Relaxed surfaces of LaFeSiGe (Cmcm)

Miller indices refer to the conventional cell with roughly a = 4.2 Å, b = 17.6 Å, c = 4.2 Å. A slab's termination, or an adsorbate's site, needn't be the most stable one. Unless it was free, the lattice is the bulk crystal's, which may come from another functional.

A (150) slab (16 Fe, 16 Ge, 16 La and 16 Si atoms), relaxed in r2SCAN:
64
Lattice="4.1235 0 0 0 27.6771 0 0 0 25.2236" pbc="T T F"
Si 1.031 1.108 7.983
Si 1.031 14.947 7.983
Ge 3.093 9.458 8.258
Ge 3.093 23.297 8.258
Fe 3.093 7.105 8.384
La 1.031 11.7 8.449
Fe 3.093 20.944 8.384
La 1.031 25.538 8.449
La 3.093 3.427 8.479
La 3.093 17.265 8.479
Si 3.093 0.156 8.744
Si 3.093 13.995 8.744
Ge 1.031 5.9 8.775
Ge 1.031 19.739 8.775
Fe 1.031 8.441 9.315
Fe 1.031 22.28 9.315
Si 1.031 4.28 10.715
Fe 3.093 10.015 10.666
Si 1.031 18.119 10.715
Fe 3.093 23.853 10.666
Ge 3.093 12.488 10.823
Ge 3.093 26.327 10.823
La 1.031 1.06 11.172
La 1.031 14.899 11.172
La 3.093 6.655 11.31
La 3.093 20.494 11.31
Si 3.093 3.426 11.572
Si 3.093 17.265 11.572
Ge 1.031 9.146 11.696
Ge 1.031 22.985 11.696
Fe 1.031 11.653 11.964
Fe 1.031 25.491 11.964
Fe 3.093 13.114 13.26
Fe 3.093 26.953 13.26
Ge 3.093 1.782 13.527
Ge 3.093 15.621 13.527
Si 1.031 7.502 13.652
Si 1.031 21.34 13.652
La 1.031 4.273 13.913
La 1.031 18.112 13.913
La 3.093 9.868 14.052
La 3.093 23.707 14.052
Ge 1.031 12.279 14.4
Ge 1.031 26.117 14.4
Si 3.093 6.648 14.508
Si 3.093 20.486 14.508
Fe 1.031 0.914 14.558
Fe 1.031 14.752 14.558
Fe 3.093 2.487 15.908
Fe 3.093 16.326 15.908
Ge 3.093 5.028 16.449
Ge 3.093 18.866 16.449
Si 1.031 10.772 16.48
Si 1.031 24.611 16.48
La 1.031 7.502 16.745
La 1.031 21.34 16.745
Fe 1.031 3.823 16.84
La 3.093 13.067 16.775
Fe 1.031 17.662 16.84
La 3.093 26.906 16.775
Ge 1.031 1.47 16.966
Ge 1.031 15.308 16.966
Si 3.093 9.82 17.24
Si 3.093 23.659 17.24

A (061) slab (20 Fe, 20 Ge, 20 La and 20 Si atoms), relaxed in r2SCAN:
80
Lattice="4.22 0 0 0 30.544 0 0 0 26.4946" pbc="T T F"
Ge 0 4.201 7.897
Ge 2.11 19.473 7.897
La 2.11 1.959 7.983
La 0 17.231 7.983
Si 2.11 14.95 8.236
Si 0 30.222 8.236
Fe 0 6.532 8.311
Fe 2.11 21.804 8.311
Si 2.11 12.568 8.481
Si 0 27.84 8.481
Ge 2.11 7.795 8.66
La 0 10.236 8.748
Ge 0 23.067 8.66
La 2.11 25.508 8.748
Fe 2.11 5.246 8.979
Fe 0 20.518 8.979
Ge 0 1.142 10.254
Fe 0 3.626 10.276
Ge 2.11 16.414 10.254
Fe 2.11 18.898 10.276
La 0 14.008 10.422
La 2.11 29.28 10.422
Si 2.11 11.661 10.684
Si 0 26.933 10.684
Si 2.11 9.26 10.856
Si 0 24.532 10.856
La 0 6.904 11.222
La 2.11 22.176 11.222
Ge 2.11 4.431 11.324
Ge 0 19.703 11.324
Fe 2.11 1.956 11.429
Fe 0 17.228 11.429
Fe 0 0.415 12.599
Fe 2.11 15.687 12.599
Ge 2.11 13.2 12.738
Ge 0 28.472 12.738
La 0 10.723 12.872
La 2.11 25.995 12.872
Si 2.11 8.373 13.114
Si 0 23.645 13.114
Si 2.11 5.954 13.38
Si 0 21.226 13.38
La 0 3.604 13.622
La 2.11 18.876 13.622
Ge 2.11 1.127 13.756
Ge 0 16.399 13.756
Fe 0 13.912 13.895
Fe 2.11 29.184 13.895
Fe 2.11 12.371 15.066
Fe 0 27.643 15.066
Ge 2.11 9.896 15.17
Ge 0 25.168 15.17
La 0 7.423 15.272
La 2.11 22.695 15.272
Si 2.11 5.067 15.639
Si 0 20.339 15.639
Si 2.11 2.666 15.811
Si 0 17.938 15.811
La 0 0.319 16.072
La 2.11 15.591 16.072
Fe 0 10.701 16.219
Ge 0 13.185 16.241
Fe 2.11 25.973 16.219
Ge 2.11 28.457 16.241
Fe 2.11 9.081 17.516
Fe 0 24.353 17.516
La 0 4.091 17.746
La 2.11 19.363 17.746
Ge 2.11 6.532 17.835
Ge 0 21.804 17.835
Si 2.11 1.759 18.014
Si 0 17.031 18.014
Fe 0 7.795 18.184
Fe 2.11 23.067 18.184
Si 0 14.649 18.259
Si 2.11 29.921 18.259
La 2.11 12.368 18.512
La 0 27.64 18.512
Ge 0 10.126 18.598
Ge 2.11 25.398 18.598

A (010) slab (4 Fe, 4 Ge, 4 La and 4 Si atoms, net moment 0.5 μB), relaxed in r2SCAN with the first 7 atoms held:
16
Lattice="4.1235 0 0 0 4.22 0 0 0 32.2167" pbc="T T F"
Si 3.093 2.11 13.045
Si 1.031 2.11 14.246
La 3.093 0 15.441
Ge 1.031 2.11 16.776
Fe 1.031 0 18.107
Fe 3.093 2.11 18.14
Ge 3.093 0 19.471
Ge 1.031 0 8.027
Fe 3.093 0 9.201
Fe 1.031 2.11 9.168
Ge 3.093 2.11 10.432
La 1.031 0 11.826
La 1.031 2.11 20.804
Si 3.093 0 22.016
Si 1.031 0 23.305
La 3.093 2.11 24.217

A (170) slab (20 Fe, 20 Ge, 20 La and 20 Si atoms), relaxed in r2SCAN with the first 40 atoms held:
80
Lattice="4.1235 0 0 0 34.5459 0 0 0 28.8401" pbc="T T F"
Ge 3.093 0.95 12.243
La 1.031 3.447 12.196
Ge 3.093 18.223 12.243
La 1.031 20.72 12.196
Si 3.093 5.871 12.268
Fe 3.093 15.729 12.288
Si 3.093 23.143 12.268
Fe 3.093 33.002 12.288
Fe 1.031 0.243 13.41
Si 1.031 10.102 13.429
Fe 1.031 17.516 13.41
Si 1.031 27.375 13.429
La 3.093 12.526 13.501
Ge 1.031 15.022 13.454
La 3.093 29.798 13.501
Ge 1.031 32.295 13.454
Ge 3.093 4.559 14.431
La 1.031 7.055 14.384
Ge 3.093 21.832 14.431
La 1.031 24.328 14.384
Fe 3.093 2.065 14.476
Si 3.093 9.479 14.456
Fe 3.093 19.337 14.476
Si 3.093 26.752 14.456
Ge 1.031 1.357 15.642
Fe 1.031 3.852 15.598
Si 1.031 13.71 15.617
Ge 1.031 18.63 15.642
Fe 1.031 21.125 15.598
Si 1.031 30.983 15.617
La 3.093 16.134 15.689
La 3.093 33.407 15.689
Ge 3.093 8.167 16.619
La 1.031 10.664 16.572
Si 3.093 13.087 16.644
Ge 3.093 25.44 16.619
La 1.031 27.937 16.572
Si 3.093 30.36 16.644
Fe 3.093 5.673 16.663
Fe 3.093 22.946 16.663
Ge 3.093 28.597 7.682
La 1.031 30.736 7.957
Fe 3.093 26.371 8.449
Ge 1.031 25.132 8.908
Si 1.031 20.246 9.03
Fe 1.031 27.729 9.01
La 3.093 22.639 9.155
La 1.031 17.139 9.937
Ge 3.093 14.893 9.951
Si 3.093 19.475 9.989
Ge 3.093 31.905 9.952
Fe 3.093 29.318 10.072
La 1.031 34.225 10.273
Fe 3.093 12.626 10.631
Ge 1.031 11.404 11.079
Si 1.031 6.501 11.198
Fe 1.031 14.001 11.151
Si 1.031 23.796 11.21
Fe 1.031 31.254 11.237
La 3.093 8.939 11.347
Ge 1.031 28.754 11.291
La 3.093 26.204 11.365
Fe 1.031 7.093 17.347
La 3.093 19.921 17.615
Fe 1.031 24.761 17.795
Si 1.031 0.138 17.897
La 3.093 2.491 17.918
Ge 1.031 4.785 17.867
Si 1.031 17.336 17.919
Ge 1.031 22.267 17.88
La 1.031 31.51 18.724
Fe 3.093 26.396 18.902
Si 3.093 33.918 18.861
Ge 3.093 29.005 18.98
Si 3.093 17.4 19.257
Fe 1.031 27.74 19.531
Si 1.031 20.767 20.164
La 3.093 23.146 20.178
Ge 1.031 25.444 20.15
Si 3.093 19.483 20.595
